Relaxed structures: Sc3Si5 on AlP(110)

The contact is strained to fit the semiconductor's face, in one or more orientations, and the learned potential PET-MAD chose the terminations. DFT then relaxed each cell, with the semiconductor's middle held.

A periodic cell with two interfaces (Al56P58Sc32Si40), relaxed in r2SCAN:
186
Lattice="7.7385 0 0 0 10.9438 0 -1.9578 -3.9966 42.2387" pbc="T T T"
Al 1.935 2.736 0
Al 5.804 2.736 0
P 0 4.104 0
P 3.869 4.104 0
Al 1.935 8.208 0
Al 5.804 8.208 0
P 0 9.576 0
P 3.869 9.576 0
Al 0 0 1.935
Al 3.869 0 1.935
P 1.935 1.368 1.935
P 5.804 1.368 1.935
Al 0 5.472 1.935
Al 3.869 5.472 1.935
P 1.935 6.84 1.935
P 5.804 6.84 1.935
Al 1.935 2.736 3.869
Al 5.804 2.736 3.869
P 0 4.104 3.869
P 3.869 4.104 3.869
Al 1.935 8.208 3.869
Al 5.804 8.208 3.869
P 0 9.576 3.869
P 3.869 9.576 3.869
Al -0.003 -0.001 5.804
Al 3.866 -0.001 5.804
P 1.932 1.368 5.804
P 5.801 1.368 5.804
Al -0.003 5.459 5.812
Al 3.866 5.459 5.812
P 1.932 6.825 5.796
P 5.801 6.825 5.796
P -0.005 4.098 7.749
P 3.864 4.098 7.749
Al 1.93 8.18 7.741
Al 5.799 8.18 7.741
P -0.005 9.545 7.712
P 3.864 9.545 7.712
Al 1.93 2.726 7.753
Al 5.799 2.726 7.753
Al -0.007 -0.051 9.648
Al 3.863 -0.051 9.648
P 1.928 1.313 9.663
P 5.797 1.313 9.663
Al -0.007 5.467 9.693
Al 3.862 5.467 9.693
P 1.928 6.844 9.692
P 5.797 6.844 9.692
Al 1.925 2.718 11.565
Al 5.795 2.718 11.565
P -0.009 4.045 11.581
P 3.86 4.045 11.581
P -0.008 9.569 11.613
P 3.862 9.569 11.613
Al 1.927 8.153 11.688
Al 5.796 8.153 11.688
Al -0.009 0.187 13.394
Al 3.86 0.187 13.394
Al -0.01 5.334 13.597
Al 3.86 5.334 13.597
P 1.925 6.679 13.553
P 5.794 6.679 13.553
P 1.925 1.585 13.665
P 5.795 1.585 13.665
P -0.009 9.38 15.047
P 3.86 9.38 15.047
Sc 1.925 0.142 15.886
Sc 5.794 0.142 15.886
Sc 1.926 3.493 15.876
Sc 5.795 3.493 15.876
Sc 1.925 7.751 15.946
Sc 5.795 7.751 15.946
Si -0.008 5.627 16.349
Si 3.861 5.627 16.348
Si -0.01 1.664 17.093
Si 3.859 1.664 17.093
Si -0.009 -1.141 17.333
Si 3.86 -1.141 17.333
Si -0.009 3.846 17.903
Si 3.86 3.846 17.903
Si -0.009 7.476 17.967
Si 3.86 7.476 17.967
Sc 1.925 5.669 18.813
Sc 5.794 5.669 18.813
Sc 1.925 2.213 19.143
Sc 5.794 2.213 19.143
Sc 1.925 -1.791 19.183
Sc 5.795 -1.791 19.183
Si -0.009 0.223 19.616
Si 3.86 0.223 19.616
Si -0.009 4.283 20.286
Si 3.86 4.283 20.286
Si -0.009 7.124 20.335
Si 3.86 7.124 20.335
Si -0.009 -1.586 21.19
Si 3.86 -1.586 21.19
Si -0.01 2.052 21.165
Si 3.86 2.052 21.165
Sc 1.925 0.226 22.061
Sc 5.794 0.226 22.061
Sc 1.925 3.737 22.282
Sc 5.794 3.737 22.282
Sc 1.925 7.682 22.322
Sc 5.794 7.682 22.322
Si -0.009 5.704 22.728
Si 3.86 5.704 22.728
Si -0.009 -1.171 23.544
Si 3.861 -1.171 23.544
Si -0.009 1.583 23.538
Si 3.86 1.583 23.538
Si -0.009 3.872 24.286
Si 3.86 3.872 24.286
Si -0.009 7.51 24.317
Si 3.86 7.51 24.317
Sc 1.925 5.694 25.179
Sc 5.794 5.694 25.179
Sc 1.925 2.209 25.423
Sc 5.794 2.209 25.423
Sc 1.925 -1.761 25.488
Sc 5.795 -1.761 25.488
Si -0.009 0.221 25.918
Si 3.86 0.221 25.918
Si -0.01 4.253 26.626
Si 3.86 4.253 26.626
Si -0.009 7.111 26.661
Si 3.86 7.111 26.661
Si -0.01 2.01 27.569
Si 3.859 2.01 27.569
Si -0.009 -1.607 27.657
Si 3.86 -1.607 27.657
Sc 1.925 0.209 28.088
Sc 5.794 0.209 28.088
Sc 1.924 3.766 28.502
Sc 5.793 3.766 28.502
Sc 1.925 7.554 28.495
Sc 5.795 7.554 28.495
Sc -0.012 1.62 30.248
Sc 3.858 1.62 30.248
Al -0.012 -1.512 30.286
Al 3.858 -1.512 30.286
P 1.923 5.758 30.461
P 5.792 5.758 30.461
Al -0.011 4.409 30.651
Al 3.858 4.409 30.651
P 1.923 -0.028 30.777
P 5.792 -0.028 30.777
P -0.014 -2.61 32.481
P 3.855 -2.61 32.481
Al 1.92 6.981 32.507
Al 5.789 6.981 32.507
P -0.013 2.901 32.579
P 3.856 2.901 32.579
Al 1.921 1.486 32.664
Al 5.791 1.486 32.664
Al -0.017 -1.286 34.444
Al 3.852 -1.286 34.444
P 1.918 0.092 34.535
P 5.787 0.092 34.535
Al -0.017 4.249 34.533
Al 3.852 4.249 34.533
P 1.917 5.603 34.46
P 5.787 5.603 34.46
P -0.02 -2.623 36.418
P 3.85 -2.623 36.418
Al 1.915 1.478 36.447
Al 5.784 1.478 36.447
P -0.02 2.846 36.436
P 3.849 2.846 36.436
Al 1.915 6.951 36.424
Al 5.784 6.951 36.424
Al -0.023 -1.261 38.37
Al 3.846 -1.261 38.37
P 1.911 0.107 38.37
P 5.781 0.107 38.37
Al -0.023 4.211 38.37
Al 3.846 4.211 38.37
P 1.911 5.579 38.37
P 5.781 5.579 38.37
P -0.023 -2.629 40.304
P 3.846 -2.629 40.304
Al 1.911 1.475 40.304
Al 5.781 1.475 40.304
P -0.023 2.843 40.304
P 3.846 2.843 40.304
Al 1.911 6.947 40.304
Al 5.781 6.947 40.304
